Relaxed surfaces of Sc3P3SLi2 (P4/mmm)

Miller indices refer to the conventional cell with roughly a = 3.8 Å, c = 32.7 Å. A slab's termination, or an adsorbate's site, needn't be the most stable one. Unless it was free, the lattice is the bulk crystal's, which may come from another functional.

A (001) slab (6 Li, 9 P, 3 S and 9 Sc atoms), relaxed in r2SCAN with the first 18 atoms held:
27
Lattice="3.767 0 0 0 3.767 0 0 0 45.6807" pbc="T T F"
Li 1.883 0 12.495
Li 0 1.883 12.495
S 0 0 14.006
Li 1.883 1.883 14.623
Sc 0 0 16.933
P 1.883 1.883 16.982
P 0 0 19.596
Sc 1.883 1.883 19.619
Sc 0 0 22.264
P 1.883 1.883 22.27
P 0 0 24.923
Sc 1.883 1.883 24.927
Sc 0 0 27.582
P 1.883 1.883 27.582
P 0 0 30.241
Sc 1.883 1.883 30.237
Sc 0 0 32.9
P 1.883 1.883 32.894
Li 1.883 1.883 7.446
S 0 0 8.051
Li 1.883 0 9.582
Li 0 1.883 9.582
S 1.883 1.883 11.037
P 0 0 35.545
Sc 1.883 1.883 35.565
Sc 0 0 38.116
P 1.883 1.883 38.279
